Relaxed point defects in P2S3 (P21/c)

Each is one defect in a periodic cell, named by the atoms that it adds and removes. Nearby atoms may have rearranged, and its site needn't be the most stable one. Unless it was free, the lattice is the bulk crystal's, which may come from another functional.

One S vacancy (P24S35, charge +2), loosely relaxed in r2SCAN+rVV10:
59
Lattice="0 9.6073 0 0.111 0 10.7744 13.1169 0 -0.0023" pbc="T T T"
P 3.783 6.543 0.141
P 8.183 6.517 0.07
P 12.604 6.443 0.324
S 8.995 8.312 0.92
S 4.561 8.346 0.973
S 0.242 8.277 1.093
S 6.087 1.985 1.347
S 1.715 1.957 1.369
S 10.497 1.962 1.375
S 6.787 5.887 1.541
S 2.453 5.833 1.622
S 11.106 5.829 1.679
P 6.01 7.716 2.379
P 10.382 7.715 2.365
P 1.697 7.645 2.493
P 9.351 2.838 2.938
P 0.588 2.893 2.931
P 4.948 2.877 2.917
S 8.534 1.023 3.806
S 4.196 1.068 3.779
S 12.896 1.107 3.817
S 4.889 6.837 3.985
S 0.522 6.773 4.061
S 9.219 6.952 4.058
S 6.403 3.515 4.331
S 2.011 3.523 4.351
S 10.691 3.57 4.382
P 9.953 8.591 5.1
P 2.807 1.755 5.241
P 7.118 1.777 5.301
P 11.572 1.848 5.291
P 1.708 7.766 5.512
P 6.019 7.889 5.483
S 6.855 6.103 6.315
S 2.512 6.027 6.42
S 3.965 2.79 6.732
S 8.323 2.779 6.749
S 12.717 2.881 6.769
S 0.082 8.33 6.9
S 4.644 8.558 6.963
S 9.133 8.579 6.989
P 8.279 6.677 7.729
P 3.934 6.732 7.831
P 2.838 1.895 8.312
P 11.58 1.931 8.326
P 0.13 6.8 8.257
P 7.2 1.893 8.351
S 2.059 3.689 9.194
S 6.444 3.71 9.178
S 10.805 3.715 9.218
S 7.158 7.55 9.327
S 2.714 7.631 9.385
S 11.721 7.499 9.455
S 12.995 1.227 9.726
S 4.259 1.263 9.733
S 8.641 1.247 9.753
P 0.676 2.982 10.644
P 5.044 3.03 10.633
P 9.414 3.013 10.668

One S vacancy (P24S35, charge -2), relaxed in r2SCAN+rVV10:
59
Lattice="0 9.6073 0 0.111 0 10.7744 13.1169 0 -0.0023" pbc="T T T"
P 12.484 6.557 0.096
P 3.816 6.693 0.169
S 8.913 8.286 1.017
S 0.129 8.317 1.087
S 4.463 8.395 1.223
S 1.74 2.041 1.355
S 6.131 2.045 1.353
S 10.499 2.092 1.357
S 6.567 5.845 1.447
S 11.128 5.792 1.488
S 2.359 5.897 1.549
P 6.04 7.601 2.464
P 1.562 7.653 2.472
P 10.138 7.474 2.559
P 5.01 2.944 2.939
P 0.624 2.971 2.933
P 9.345 3.004 2.927
S 4.23 1.119 3.775
S 8.644 1.138 3.754
S 12.946 1.162 3.762
S 8.905 6.428 3.765
S 0.47 6.745 4.08
S 4.97 6.751 4.128
S 2.058 3.577 4.362
S 6.428 3.561 4.373
S 10.762 3.647 4.39
P 2.847 1.789 5.233
P 7.244 1.768 5.212
P 11.562 1.843 5.221
P 1.611 7.826 5.551
P 6.211 7.753 5.559
P 10.556 6.929 6.113
S 2.445 6.115 6.509
S 7.059 6.058 6.468
S 4.006 2.794 6.745
S 8.383 2.762 6.747
S 12.725 2.852 6.726
S 9.398 8.583 6.807
S 4.741 8.517 6.942
S 0.182 8.554 6.919
P 8.819 6.73 7.571
P 12.235 6.836 7.681
P 3.93 6.78 7.871
P 2.874 1.901 8.329
P 7.258 1.867 8.336
P 11.598 1.949 8.308
S 6.472 3.704 9.146
S 2.092 3.721 9.163
S 10.852 3.766 9.157
S 2.785 7.718 9.425
S 11.431 7.671 9.441
S 6.913 7.834 9.479
S 13.018 1.283 9.729
S 4.29 1.268 9.758
S 8.692 1.28 9.767
P 0.698 3.056 10.619
P 5.089 3.063 10.616
P 9.449 3.097 10.622
P 8.049 6.696 10.71

One S vacancy (P24S35, charge +1, atomic moments summing to 0.5 μB), loosely relaxed in r2SCAN+rVV10:
59
Lattice="0 9.6073 0 0.111 0 10.7744 13.1169 0 -0.0023" pbc="T T T"
P 3.869 6.571 0.107
P 8.254 6.548 0.157
P 12.552 6.47 0.21
S 0.247 8.269 1.013
S 4.641 8.348 1.006
S 9.035 8.329 1.071
S 1.723 1.935 1.356
S 6.117 2.031 1.352
S 10.495 2.065 1.379
S 2.5 5.845 1.569
S 6.842 5.889 1.598
S 11.164 5.812 1.689
P 1.687 7.629 2.428
P 6.054 7.708 2.435
P 10.483 7.674 2.448
P 0.606 2.88 2.918
P 4.963 2.911 2.925
P 9.37 2.997 2.946
S 4.224 1.087 3.774
S 12.895 1.104 3.802
S 8.565 1.181 3.76
S 0.503 6.712 3.96
S 4.908 6.84 4.028
S 9.375 6.866 4.166
S 2.02 3.516 4.342
S 6.371 3.576 4.359
S 10.777 3.635 4.399
P 2.826 1.75 5.233
P 10.168 8.452 5.242
P 7.174 1.819 5.253
P 11.569 1.86 5.273
P 1.462 7.787 5.526
P 6.046 7.879 5.524
S 2.352 6.092 6.433
S 6.89 6.105 6.388
S 3.963 2.798 6.732
S 8.349 2.813 6.749
S 12.756 8.191 6.721
S 12.746 2.843 6.761
S 4.623 8.53 6.953
S 9.144 8.571 7.024
P 3.865 6.714 7.796
P 8.343 6.67 7.784
P 12.752 6.576 8.05
P 2.854 1.879 8.316
P 7.225 1.905 8.334
P 11.586 1.919 8.311
S 2.063 3.67 9.187
S 6.45 3.718 9.166
S 10.83 3.726 9.18
S 2.791 7.605 9.408
S 7.238 7.559 9.391
S 11.476 7.446 9.485
S 12.988 1.208 9.717
S 4.287 1.257 9.736
S 8.655 1.271 9.761
P 0.678 2.962 10.635
P 5.057 3.038 10.626
P 9.433 3.055 10.638

One S vacancy (P24S35, charge -1, atomic moments summing to 0.5 μB), relaxed in r2SCAN+rVV10:
59
Lattice="0 9.6073 0 0.111 0 10.7744 13.1169 0 -0.0023" pbc="T T T"
P 12.515 6.546 0.001
P 3.74 6.649 0.14
P 8.075 6.652 0.16
S 0.147 8.312 0.987
S 8.961 8.331 1.097
S 4.481 8.397 1.107
S 1.789 2.02 1.325
S 6.17 2.045 1.339
S 10.557 2.077 1.344
S 11.179 5.806 1.459
S 2.355 5.893 1.57
S 6.655 5.933 1.585
P 1.532 7.675 2.433
P 10.349 7.519 2.533
P 5.945 7.721 2.487
P 0.659 2.932 2.9
P 5.043 2.936 2.925
P 9.43 2.999 2.924
S 13.01 1.122 3.744
S 4.265 1.125 3.774
S 8.681 1.164 3.764
S 9.232 6.505 3.898
S 0.422 6.787 4.034
S 4.837 6.837 4.087
S 2.08 3.575 4.327
S 6.461 3.578 4.346
S 10.861 3.613 4.373
P 2.871 1.807 5.223
P 7.283 1.804 5.218
P 11.625 1.801 5.211
P 1.569 7.881 5.501
P 6.026 7.833 5.579
P 10.389 6.653 6.259
S 2.374 6.136 6.452
S 6.739 6.076 6.513
S 4.03 2.836 6.719
S 8.418 2.836 6.729
S 12.787 2.824 6.707
S 0.156 8.594 6.879
S 9.202 8.29 6.958
S 4.598 8.577 6.988
P 12.236 6.813 7.546
P 3.807 6.787 7.85
P 8.2 6.713 7.937
P 2.905 1.934 8.3
P 7.302 1.923 8.309
P 11.652 1.934 8.283
S 10.907 3.753 9.135
S 2.122 3.737 9.155
S 6.516 3.736 9.161
S 11.405 7.592 9.344
S 2.686 7.692 9.435
S 7.022 7.719 9.487
S 4.328 1.295 9.723
S 8.732 1.299 9.732
S 13.068 1.273 9.706
P 0.734 3.043 10.608
P 5.124 3.066 10.613
P 9.518 3.089 10.608

One P vacancy (P23S36, charge -3), loosely relaxed in r2SCAN+rVV10:
59
Lattice="0 9.6073 0 0.111 0 10.7744 13.1169 0 -0.0023" pbc="T T T"
P 12.558 6.578 0.14
P 8.197 6.517 0.176
P 3.74 6.559 0.176
S 4.614 8.345 1.011
S 8.974 8.315 1.026
S 0.117 8.409 0.997
S 1.848 1.953 1.298
S 6.084 1.954 1.341
S 10.432 1.971 1.329
S 6.787 5.868 1.629
S 11.189 5.879 1.622
S 2.353 6.002 1.632
P 6.016 7.706 2.44
P 10.416 7.702 2.46
P 1.561 7.934 2.483
P 4.91 2.848 2.913
P 0.507 2.426 2.971
P 9.345 2.988 2.987
S 8.384 1.026 3.726
S 0.153 0.621 3.801
S 4.162 1.059 3.816
S 4.866 6.847 4.033
S 9.281 6.841 4.047
S 0.518 6.884 4.041
S 1.944 3.474 4.265
S 6.303 3.523 4.331
S 10.685 3.37 4.369
P 7.14 1.729 5.208
P 2.731 1.812 5.253
P 6.052 7.826 5.545
P 1.649 7.927 5.541
P 10.434 7.853 5.553
S 6.836 6.031 6.409
S 2.439 6.101 6.394
S 11.263 6.05 6.372
S 8.351 2.774 6.682
S 3.928 2.897 6.707
S 12.922 3.219 6.867
S 4.682 8.507 7.012
S 9.026 8.475 7.022
S 0.262 8.566 7.014
P 8.28 6.636 7.834
P 3.854 6.692 7.832
P 12.661 6.702 7.829
P 11.772 2.182 8.103
P 7.227 1.902 8.266
P 2.809 2.029 8.303
S 6.453 3.693 9.176
S 10.738 3.801 9.228
S 2.224 3.816 9.286
S 7.142 7.512 9.428
S 2.742 7.608 9.414
S 11.49 7.576 9.406
S 8.651 1.247 9.662
S 4.286 1.266 9.652
S 13.03 1.397 9.724
P 5.054 2.989 10.618
P 9.422 3.003 10.646
P 0.775 3.055 10.691

One P vacancy (P23S36, charge -2, atomic moments summing to 0.6 μB), loosely relaxed in r2SCAN+rVV10:
59
Lattice="0 9.6073 0 0.111 0 10.7744 13.1169 0 -0.0023" pbc="T T T"
P 12.544 6.593 0.127
P 8.177 6.538 0.156
P 3.727 6.556 0.155
S 4.584 8.338 1.01
S 8.96 8.32 1.03
S 0.102 8.415 0.993
S 1.824 1.972 1.234
S 6.109 1.948 1.336
S 10.526 1.938 1.379
S 6.777 5.873 1.609
S 11.172 5.89 1.609
S 2.328 5.992 1.607
P 5.988 7.694 2.436
P 10.401 7.702 2.457
P 1.548 7.893 2.464
P 0.511 2.481 2.94
P 4.962 2.833 2.923
P 9.505 2.821 3.07
S 0.119 0.684 3.76
S 4.205 1.046 3.796
S 8.542 1.001 3.809
S 4.853 6.814 4.026
S 9.262 6.848 4.048
S 0.486 6.876 4.03
S 1.975 3.475 4.239
S 6.405 3.497 4.317
S 10.749 3.468 4.45
P 7.206 1.738 5.247
P 2.757 1.801 5.214
P 6.023 7.814 5.533
P 1.629 7.909 5.525
P 10.402 7.891 5.547
S 6.827 6.039 6.415
S 2.421 6.097 6.389
S 11.216 6.102 6.387
S 8.386 2.773 6.729
S 3.965 2.853 6.681
S 12.75 3.147 6.807
S 4.654 8.505 6.996
S 8.985 8.512 7.012
S 0.252 8.573 7.005
P 3.84 6.691 7.827
P 8.258 6.674 7.838
P 12.634 6.732 7.83
P 11.65 2.17 8.17
P 7.262 1.908 8.326
P 2.861 1.977 8.278
S 6.492 3.709 9.193
S 2.172 3.77 9.186
S 10.723 3.823 9.291
S 2.724 7.615 9.405
S 7.117 7.551 9.428
S 11.471 7.605 9.404
S 4.32 1.264 9.655
S 8.68 1.256 9.741
S 12.981 1.389 9.671
P 5.075 2.999 10.622
P 0.757 3.068 10.633
P 9.434 3.009 10.736

One interstitial S atom (P24S37, charge -2), loosely relaxed in r2SCAN+rVV10:
61
Lattice="0 9.6073 0 0.111 0 10.7744 13.1169 0 -0.0023" pbc="T T T"
P 4.563 6.455 0.064
P 8.47 6.907 0.128
P 12.588 6.354 0.287
S 0.13 8.23 1.011
S 4.92 8.4 1.016
S 9.202 8.656 1.086
S 1.611 1.887 1.355
S 6.023 2.034 1.354
S 10.422 2.261 1.358
S 1.116 5.442 1.407
S 4.008 5.334 1.609
S 7.218 6.121 1.629
S 10.951 5.893 1.682
P 1.553 7.267 2.349
P 10.51 7.776 2.512
P 6.283 7.871 2.502
P 0.483 2.802 2.931
P 4.804 2.788 2.944
P 9.305 3.099 2.978
S 4.161 0.935 3.829
S 12.822 1.013 3.826
S 8.549 1.247 3.76
S 5.122 6.885 4.036
S 9.254 7.025 4.074
S 0.43 6.841 4.158
S 1.942 3.447 4.331
S 6.221 3.568 4.337
S 10.786 3.637 4.392
P 2.716 1.661 5.221
P 7.134 1.862 5.225
P 11.477 1.814 5.271
P 10.474 8.026 5.526
P 1.682 7.846 5.557
P 6.135 7.923 5.614
S 11.226 6.284 6.449
S 2.408 6.059 6.488
S 7.044 6.221 6.512
S 3.864 2.663 6.732
S 8.253 2.9 6.74
S 12.681 2.814 6.755
S 9.075 8.787 6.931
S 4.66 8.444 7.046
S 0.378 8.688 6.994
P 3.952 6.573 7.849
P 8.465 6.986 7.89
P 12.55 7.004 7.988
P 2.765 1.738 8.324
P 7.169 1.959 8.333
P 11.489 1.965 8.32
S 10.792 3.836 9.143
S 2.064 3.586 9.177
S 6.262 3.695 9.175
S 11.39 8.011 9.327
S 7.35 7.911 9.447
S 2.979 7.266 9.6
S 4.24 1.061 9.677
S 12.861 1.25 9.76
S 8.615 1.413 9.774
P 4.875 2.894 10.6
P 0.646 2.981 10.617
P 9.371 3.237 10.597

One interstitial S atom (P24S37, charge -1, atomic moments summing to 0.6 μB), loosely relaxed in r2SCAN+rVV10:
61
Lattice="0 9.6073 0 0.111 0 10.7744 13.1169 0 -0.0023" pbc="T T T"
P 12.465 6.715 0.171
P 8.363 6.818 0.164
S 4.817 8.37 1.031
S 0.135 8.449 1.101
S 9.062 8.595 1.105
S 6.12 1.916 1.338
S 1.681 1.997 1.343
S 10.482 2.218 1.341
S 3.846 5.272 1.416
S 1.383 5.583 1.63
S 11.062 6.026 1.645
S 7.094 6.033 1.655
P 1.462 7.448 2.479
P 6.176 7.794 2.512
P 10.433 7.85 2.534
P 4.907 2.722 2.91
P 0.563 2.9 2.931
P 9.338 3.044 2.949
S 4.184 0.923 3.809
S 12.898 1.101 3.813
S 8.617 1.19 3.756
S 5.015 6.817 4.045
S 9.266 6.976 4.102
S 0.264 6.974 4.215
S 2.06 3.501 4.316
S 6.29 3.498 4.318
S 10.782 3.657 4.365
P 2.768 1.702 5.211
P 7.198 1.794 5.217
P 11.538 1.862 5.253
P 1.558 7.916 5.607
P 6.076 7.856 5.588
P 10.452 7.988 5.575
S 2.294 6.094 6.451
S 6.968 6.143 6.503
S 11.188 6.222 6.512
S 3.945 2.679 6.715
S 8.314 2.852 6.717
S 12.726 2.884 6.734
S 4.616 8.423 7.015
S 9.06 8.695 7.006
S 0.275 8.679 7.127
P 3.865 6.564 7.787
P 8.371 6.88 7.901
P 12.563 6.897 7.973
P 2.824 1.765 8.297
P 7.234 1.903 8.302
P 11.556 2.02 8.301
S 10.807 3.853 9.143
S 2.167 3.619 9.166
S 6.327 3.63 9.16
S 7.281 7.831 9.46
S 11.398 7.849 9.473
S 4.278 1.02 9.643
S 2.9 7.271 9.551
S 12.938 1.329 9.735
S 8.684 1.368 9.744
P 4.981 2.797 10.591
P 0.709 3.065 10.599
P 9.409 3.188 10.596
P 4.569 6.507 10.736

One interstitial P atom (P25S36, charge +3), loosely relaxed in r2SCAN+rVV10:
61
Lattice="0 9.6073 0 0.111 0 10.7744 13.1169 0 -0.0023" pbc="T T T"
P 4.004 6.524 0.128
P 8.443 6.532 0.214
P 12.748 6.598 0.169
S 9.113 8.384 1.025
S 0.519 8.458 0.955
S 4.89 8.308 1.059
S 6.022 1.974 1.211
S 10.31 2.186 1.282
S 1.447 2.41 1.276
S 6.993 5.835 1.679
S 2.72 5.945 1.72
S 11.418 6.044 1.698
P 3.31 9.501 1.962
P 1.853 7.74 2.358
P 10.575 7.878 2.473
P 6.424 7.592 2.666
P 4.763 2.59 2.812
P 9.123 3.008 2.867
P 0.269 3.122 2.876
S 8.446 1.113 3.635
S 4.236 0.599 3.708
S 12.744 1.258 3.653
S 5.143 6.765 4.117
S 9.476 6.975 4.066
S 0.794 7.242 4.07
S 1.919 3.663 4.229
S 5.992 3.279 4.347
S 10.513 3.648 4.335
P 11.318 1.848 5.147
P 7.084 1.594 5.17
P 2.037 2.083 5.51
P 6.323 7.777 5.643
P 10.6 7.969 5.609
P 2.021 8.034 5.711
S 7.089 5.959 6.431
S 2.685 6.123 6.379
S 11.512 6.176 6.364
S 8.182 2.678 6.646
S 3.562 2.821 6.708
S 12.512 2.84 6.659
S 4.95 8.446 7.117
S 9.195 8.488 7.105
S 0.557 8.615 7.108
P 4.134 6.609 7.845
P 8.506 6.602 7.875
P 12.884 6.736 7.855
P 7.063 1.802 8.25
P 11.355 1.901 8.241
P 2.538 1.897 8.382
S 6.268 3.651 9.025
S 10.573 3.74 9.007
S 1.827 3.779 9.087
S 2.945 7.479 9.438
S 11.699 7.587 9.442
S 7.328 7.424 9.476
S 8.496 1.239 9.697
S 4.055 1.262 9.68
S 12.765 1.345 9.721
P 4.93 3.031 10.523
P 9.219 3.082 10.51
P 0.329 3.212 10.491

One interstitial P atom (P25S36, charge +2, atomic moments summing to 0.5 μB), loosely relaxed in r2SCAN+rVV10:
61
Lattice="0 9.6073 0 0.111 0 10.7744 13.1169 0 -0.0023" pbc="T T T"
P 3.981 6.474 0.092
P 8.45 6.525 0.195
P 12.747 6.615 0.166
S 4.918 8.244 1.022
S 9.116 8.38 1.01
S 0.499 8.471 0.957
S 6.085 2.027 1.211
S 10.279 2.166 1.301
S 1.427 2.353 1.328
S 7.018 5.823 1.661
S 2.685 5.949 1.689
S 11.417 6.042 1.694
P 3.394 9.527 1.9
P 1.857 7.764 2.347
P 10.58 7.878 2.46
P 6.407 7.588 2.632
P 4.78 2.595 2.793
P 9.089 2.992 2.877
P 0.296 3.152 2.951
S 4.347 0.568 3.618
S 8.418 1.099 3.655
S 12.711 1.284 3.708
S 5.128 6.765 4.091
S 9.479 6.981 4.056
S 0.8 7.217 4.057
S 5.989 3.297 4.344
S 10.461 3.648 4.34
S 1.866 3.676 4.316
P 7.054 1.613 5.178
P 11.285 1.869 5.189
P 2.187 1.949 5.474
P 6.301 7.785 5.619
P 10.609 7.971 5.597
P 2.02 8.025 5.685
S 7.077 5.971 6.41
S 2.678 6.113 6.38
S 11.501 6.17 6.353
S 8.167 2.687 6.648
S 3.685 2.736 6.748
S 12.424 2.855 6.707
S 4.937 8.465 7.093
S 9.189 8.492 7.084
S 0.555 8.613 7.086
P 4.125 6.624 7.827
P 8.505 6.604 7.849
P 12.882 6.743 7.836
P 7.04 1.825 8.252
P 11.307 1.936 8.269
P 2.588 1.918 8.373
S 6.284 3.683 9.022
S 1.846 3.772 9.134
S 10.517 3.754 9.068
S 2.951 7.501 9.426
S 11.697 7.585 9.426
S 7.332 7.419 9.455
S 8.463 1.242 9.701
S 4.093 1.291 9.724
S 12.741 1.362 9.732
P 4.965 3.057 10.539
P 0.351 3.198 10.535
P 9.169 3.076 10.556

S in place of one P atom (P23S37, charge +1), loosely relaxed in r2SCAN+rVV10:
60
Lattice="0 9.6073 0 0.111 0 10.7744 13.1169 0 -0.0023" pbc="T T T"
P 3.825 6.573 0.162
P 8.188 6.567 0.164
P 12.571 6.581 0.158
S 4.62 8.345 1.045
S 8.998 8.335 1.044
S 0.241 8.353 1.041
S 1.668 1.992 1.334
S 6.082 2.033 1.34
S 10.462 2.02 1.334
S 2.43 5.904 1.627
S 6.806 5.894 1.628
S 11.195 5.888 1.618
P 1.674 7.72 2.471
P 6.041 7.713 2.475
P 10.415 7.698 2.471
P 0.51 2.865 2.927
P 4.946 2.925 2.922
P 9.311 2.91 2.921
S 12.857 1.04 3.772
S 4.148 1.109 3.752
S 8.566 1.093 3.763
S 0.532 6.837 4.05
S 9.28 6.802 4.048
S 4.903 6.823 4.052
S 6.375 3.542 4.348
S 1.899 3.501 4.379
S 10.742 3.545 4.351
P 2.777 1.73 5.236
P 7.156 1.757 5.218
P 11.493 1.753 5.221
P 1.707 7.845 5.545
P 6.071 7.841 5.545
P 10.444 7.831 5.535
S 2.492 6.068 6.423
S 6.864 6.064 6.427
S 11.257 6.067 6.425
S 3.937 2.779 6.717
S 8.324 2.772 6.716
S 12.742 2.797 6.693
S 0.321 8.526 7.014
S 4.686 8.51 7.012
S 9.065 8.501 7.002
P 3.913 6.7 7.857
P 8.278 6.696 7.857
P 12.669 6.714 7.854
P 2.825 1.883 8.306
P 7.186 1.887 8.291
S 11.657 1.996 8.319
S 2.04 3.718 9.144
S 6.445 3.703 9.148
S 10.793 3.741 9.147
S 2.773 7.584 9.437
S 7.147 7.587 9.438
S 11.515 7.589 9.431
S 8.649 1.237 9.696
S 4.238 1.268 9.737
S 12.972 1.281 9.736
P 5.045 3.046 10.608
P 9.413 2.987 10.602
P 0.686 3.086 10.624

P in place of one S atom (P25S35, charge -1), loosely relaxed in r2SCAN+rVV10:
60
Lattice="0 9.6073 0 0.111 0 10.7744 13.1169 0 -0.0023" pbc="T T T"
P 3.789 6.585 0.17
P 8.206 6.575 0.17
P 12.566 6.557 0.157
S 9.009 8.344 1.05
S 0.196 8.355 1.035
S 4.617 8.353 1.042
S 6.067 2.008 1.336
S 10.465 1.996 1.349
S 1.76 2.051 1.307
S 2.405 5.922 1.628
S 6.809 5.9 1.623
S 11.186 5.872 1.623
P 6.041 7.719 2.466
P 10.436 7.695 2.474
P 1.623 7.751 2.471
P 0.557 2.828 2.925
P 4.914 2.877 2.921
P 9.348 2.888 2.949
P 12.993 0.948 3.736
S 4.142 1.08 3.776
S 8.514 1.076 3.773
S 0.52 6.821 4.05
S 4.903 6.837 4.051
S 9.288 6.816 4.051
S 6.34 3.529 4.34
S 2.02 3.566 4.316
S 10.735 3.47 4.38
P 11.622 1.654 5.202
P 2.73 1.798 5.222
P 7.146 1.761 5.231
P 10.462 7.826 5.545
P 1.651 7.897 5.531
P 6.074 7.852 5.547
S 11.24 6.044 6.43
S 2.469 6.112 6.414
S 6.864 6.072 6.429
S 3.955 2.797 6.711
S 8.319 2.789 6.72
S 12.707 2.795 6.742
S 0.266 8.524 7.016
S 4.69 8.53 7.006
S 9.075 8.516 7.006
P 3.884 6.723 7.845
P 8.293 6.707 7.849
P 12.654 6.694 7.86
P 2.816 1.919 8.281
P 7.182 1.911 8.304
P 11.577 1.93 8.301
S 2.078 3.735 9.13
S 6.417 3.723 9.158
S 10.772 3.728 9.181
S 2.758 7.611 9.435
S 7.161 7.588 9.438
S 11.505 7.573 9.438
S 4.243 1.268 9.707
S 8.598 1.271 9.732
S 12.992 1.311 9.746
P 5.025 3.029 10.611
P 9.402 3.033 10.644
P 0.707 3.072 10.625
